Relaxed point defects in N2C3Be9 (P2/m)

Each is one defect in a periodic cell, named by the atoms that it adds and removes. Nearby atoms may have rearranged, and its site needn't be the most stable one. Unless it was free, the lattice is the bulk crystal's, which may come from another functional.

One N vacancy (Be216C72N47), relaxed in r2SCAN:
335
Lattice="5.1646 -8.945 -0.0003 5.1646 8.945 -0.0003 -0.0015 0 24.6488" pbc="T T T"
N 5.176 -5.967 0.009
N 2.592 -4.476 0.004
N 2.592 -1.497 0.03
N 7.757 -1.487 0.004
N 0.011 0.003 0.009
N 2.592 4.479 0.03
N 5.16 -0.004 0.055
N 5.16 2.986 0.055
Be 6.85 -5.987 0.738
Be 6.85 -2.986 0.723
Be 4.333 -1.549 0.743
Be 1.686 0.024 0.739
Be 6.905 0 0.698
Be 4.253 1.491 0.734
Be 6.905 2.982 0.698
Be 4.333 4.531 0.743
Be 6.85 5.968 0.723
Be 4.365 -7.454 0.769
Be 4.367 -4.484 0.766
Be 4.367 7.465 0.766
Be 2.599 -4.473 2.234
Be 2.61 -1.501 2.213
Be 7.764 -1.49 2.234
Be 5.16 -0.008 2.218
Be 7.763 1.491 2.25
Be 5.16 2.99 2.218
Be 2.61 4.483 2.213
N 4.299 -4.474 2.388
N 1.741 -2.984 2.376
N 6.905 -2.979 2.376
N 4.308 -1.496 2.364
N 9.463 -1.489 2.388
N 1.742 -0.007 2.402
N 6.904 0.003 2.353
Be 2.59 1.491 2.406
N 4.295 1.491 2.365
N 9.46 1.491 2.393
N 1.742 2.988 2.402
N 6.904 2.979 2.353
N 4.308 4.478 2.364
Be 5.147 -5.969 2.518
Be 5.162 -2.987 2.486
Be 10.312 0.006 2.518
Be 5.162 5.969 2.486
Be 4.324 -7.454 4.036
Be 6.804 -5.754 4.009
Be 4.329 -4.453 4.029
Be 6.853 -2.946 4.01
Be 4.41 -1.457 3.993
Be 1.639 -0.21 4.009
Be 6.814 0.006 3.983
Be 4.545 1.491 3.971
Be 6.814 2.975 3.983
Be 4.41 4.439 3.993
Be 6.853 5.927 4.01
Be 4.329 7.434 4.029
C 5.177 -5.956 4.8
C 5.164 -2.964 4.798
C 0.012 -0.008 4.8
C 5.17 0.012 4.834
C 5.17 2.97 4.834
C 5.164 5.946 4.798
N 2.579 -4.46 4.891
N 7.714 -4.491 4.904
N 2.55 -1.472 4.904
N 7.743 -1.503 4.89
N 7.749 1.491 4.893
Be 5.985 -7.454 5.407
Be 3.448 -5.956 5.401
Be 5.98 -4.442 5.436
Be 3.462 -2.958 5.398
Be 6.013 -1.486 5.415
Be 3.493 -0.055 5.434
Be 8.613 -0.008 5.4
Be 6.031 1.491 5.441
Be 3.493 3.036 5.434
Be 6.013 4.467 5.415
Be 3.462 5.94 5.398
Be 5.98 7.424 5.436
Be 5.167 -5.955 6.675
Be 2.578 -4.464 6.696
Be 7.721 -4.471 6.707
Be 5.164 -2.967 6.684
Be 2.556 -1.492 6.708
Be 7.743 -1.499 6.696
Be 5.184 0.006 6.688
Be 2.577 1.491 6.738
Be 7.749 1.491 6.705
Be 5.184 2.975 6.688
Be 5.164 5.948 6.684
Be 5.167 8.937 6.675
C 3.441 -5.961 7.289
C 6.019 -4.467 7.314
C 3.434 -2.973 7.29
C 8.599 -2.99 7.29
C 6.029 -1.488 7.314
C 3.433 0.007 7.28
C 8.606 -0.003 7.289
C 0.871 1.491 7.286
C 6.037 1.491 7.323
C 3.433 2.975 7.28
C 6.029 4.47 7.314
C 6.019 7.448 7.314
Be 4.306 -7.454 7.925
Be 6.873 -5.958 7.942
Be 4.303 -4.468 7.929
Be 6.878 -2.979 7.943
Be 4.305 -1.491 7.93
Be 1.708 -0.005 7.943
Be 6.887 -0.001 7.943
Be 4.314 1.491 7.934
Be 6.887 2.983 7.943
Be 4.305 4.472 7.93
Be 6.878 5.961 7.943
Be 4.303 7.45 7.929
Be 3.441 -5.962 9.199
Be 6.02 -4.468 9.203
Be 3.437 -2.979 9.2
Be 8.602 -2.984 9.199
Be 6.026 -1.489 9.203
Be 3.438 0.002 9.206
Be 8.606 -0.002 9.198
Be 0.861 1.491 9.21
Be 6.032 1.491 9.203
Be 3.438 2.98 9.206
Be 6.026 4.471 9.203
Be 6.02 7.449 9.203
C 4.305 -7.454 9.808
C 6.883 -5.964 9.813
C 4.299 -4.47 9.814
C 6.883 -2.981 9.82
C 4.299 -1.487 9.811
C 9.464 -1.493 9.814
C 1.719 0.001 9.813
C 6.887 0 9.821
C 4.3 1.491 9.81
C 6.887 2.982 9.821
C 4.299 4.469 9.811
C 6.883 5.963 9.82
Be 5.161 -5.961 10.446
Be 7.742 -4.472 10.446
Be 5.161 -2.98 10.446
Be 2.578 -1.492 10.446
Be 7.744 -1.491 10.448
Be 5.165 0.001 10.446
Be 10.326 -0.002 10.445
Be 2.579 1.491 10.448
Be 7.746 1.491 10.446
Be 5.165 2.981 10.446
Be 7.744 4.473 10.448
Be 5.161 5.962 10.446
Be 4.303 -7.454 11.713
Be 6.882 -5.963 11.712
Be 4.3 -4.471 11.713
Be 6.882 -2.981 11.71
Be 4.3 -1.489 11.713
Be 9.465 -1.492 11.712
Be 1.718 0 11.712
Be 6.885 0 11.71
Be 4.302 1.491 11.714
Be 6.885 2.982 11.71
Be 4.3 4.471 11.713
Be 6.882 5.963 11.71
C 5.162 -5.963 12.328
C 7.743 -4.473 12.328
C 5.161 -2.981 12.329
C 2.579 -1.49 12.328
C 7.744 -1.491 12.331
C 5.162 0.001 12.329
C 10.326 0 12.328
C 2.579 1.491 12.327
C 7.746 1.491 12.329
C 5.162 2.981 12.329
C 7.744 4.473 12.331
C 5.161 5.962 12.329
Be 6.022 -7.454 12.954
Be 6.022 -4.472 12.953
Be 3.44 -2.981 12.957
Be 8.605 -2.982 12.956
Be 6.022 -1.49 12.954
Be 3.44 0 12.956
Be 8.605 0 12.956
Be 6.023 1.491 12.953
Be 3.44 2.982 12.956
Be 8.605 2.982 12.956
Be 6.022 4.472 12.954
Be 6.022 7.454 12.953
Be 5.161 -5.963 14.22
Be 7.744 -4.473 14.22
Be 5.161 -2.981 14.22
Be 2.579 -1.491 14.22
Be 7.744 -1.491 14.22
Be 5.161 0 14.22
Be 10.326 0 14.22
Be 2.579 1.491 14.221
Be 7.745 1.491 14.22
Be 5.161 2.982 14.22
Be 7.744 4.473 14.22
Be 5.161 5.962 14.22
C 6.023 -7.454 14.844
C 6.022 -4.472 14.844
C 3.439 -2.981 14.841
C 8.604 -2.982 14.84
C 6.022 -1.49 14.845
C 3.439 0 14.84
C 8.604 0 14.841
C 6.023 1.491 14.845
C 3.439 2.981 14.84
C 8.604 2.982 14.841
C 6.022 4.472 14.845
C 6.022 7.454 14.844
Be 6.884 -5.963 15.466
Be 4.299 -4.472 15.462
Be 6.884 -2.981 15.466
Be 4.299 -1.49 15.461
Be 9.463 -1.491 15.462
Be 1.719 0 15.466
Be 6.884 0 15.466
Be 4.3 1.491 15.462
Be 9.464 1.491 15.461
Be 6.884 2.982 15.466
Be 4.299 4.472 15.461
Be 6.884 5.963 15.466
Be 6.018 -7.454 16.733
Be 3.444 -5.963 16.723
Be 6.017 -4.472 16.734
Be 3.444 -2.982 16.723
Be 6.017 -1.491 16.734
Be 3.444 0.001 16.723
Be 8.608 -0.001 16.723
Be 6.018 1.491 16.736
Be 3.444 2.981 16.723
Be 6.017 4.472 16.734
Be 3.444 5.964 16.723
Be 6.017 7.454 16.734
C 4.297 -4.473 17.35
C 9.462 -1.491 17.35
C 9.462 1.491 17.35
C 1.721 -2.981 17.365
C 6.886 -2.982 17.365
C 4.297 -1.49 17.351
C 1.722 0 17.364
C 6.886 0 17.367
C 4.298 1.491 17.352
C 1.722 2.982 17.364
C 6.886 2.982 17.367
C 4.297 4.472 17.351
Be 5.152 -5.963 17.981
Be 2.587 -4.472 17.956
Be 5.15 -2.981 17.982
Be 2.587 -1.491 17.956
Be 7.752 -1.491 17.956
Be 5.151 0 17.984
Be 10.317 -0.001 17.98
Be 2.589 1.491 17.957
Be 7.753 1.491 17.958
Be 5.151 2.981 17.984
Be 2.587 4.473 17.956
Be 5.15 5.963 17.982
Be 6.861 -5.961 19.235
Be 6.86 -2.983 19.236
Be 1.696 -0.002 19.236
Be 6.861 0 19.24
Be 6.861 2.982 19.24
Be 6.86 5.965 19.236
Be 4.329 -7.454 19.253
Be 4.324 -4.475 19.253
Be 4.319 -1.49 19.26
Be 4.325 1.491 19.256
Be 4.319 4.472 19.26
Be 4.324 7.457 19.253
N 2.582 -4.471 19.76
N 2.582 -1.49 19.762
N 7.747 -1.492 19.76
N 2.585 1.491 19.759
N 7.75 1.491 19.761
N 2.582 4.472 19.762
C 5.161 -5.964 19.862
C 5.159 -2.982 19.86
C 5.16 0.001 19.869
C 10.326 0.001 19.861
C 5.16 2.981 19.869
C 5.159 5.964 19.86
Be 6.014 -7.454 20.608
Be 3.462 -5.977 20.625
Be 5.999 -4.471 20.605
Be 3.463 -2.994 20.621
Be 5.998 -1.494 20.61
Be 3.455 0.009 20.629
Be 8.627 0.013 20.624
Be 6.005 1.491 20.617
Be 3.455 2.972 20.629
Be 5.998 4.476 20.61
Be 3.463 5.976 20.621
Be 5.999 7.453 20.605
Be 5.182 -5.966 22.073
Be 5.176 -2.983 22.093
Be 0.017 0.002 22.073
Be 5.173 -0.002 22.07
Be 5.173 2.983 22.07
Be 5.176 5.965 22.093
N 0.874 1.491 22.25
N 6.04 -4.473 22.25
Be 7.736 -4.465 22.335
N 3.426 -2.989 22.257
N 8.59 -2.974 22.257
N 0.876 -1.491 22.25
Be 2.572 -1.499 22.335
N 6.034 -1.488 22.256
N 3.43 -0.009 22.266
N 8.596 0.002 22.258
N 6.027 1.491 22.268
N 3.43 2.991 22.266
N 8.596 2.979 22.258
N 6.034 4.47 22.256
Be 7.733 -1.482 22.356
Be 2.574 1.491 22.424
Be 7.731 1.491 22.399
Be 7.733 4.464 22.356
Be 5.97 -7.454 23.863
Be 3.515 -5.967 23.898
Be 5.979 -4.48 23.868
Be 3.484 -3.012 23.9
Be 5.976 -1.499 23.873
Be 3.479 -0.035 23.909
Be 8.68 0.004 23.898
Be 5.951 1.491 23.887
Be 3.479 3.017 23.909
Be 5.976 4.481 23.873
Be 3.484 5.994 23.9
Be 5.979 7.461 23.868
N 5.167 -2.992 24.646
N 2.581 1.491 24.616
N 7.763 1.491 24.637
N 5.167 5.974 24.646
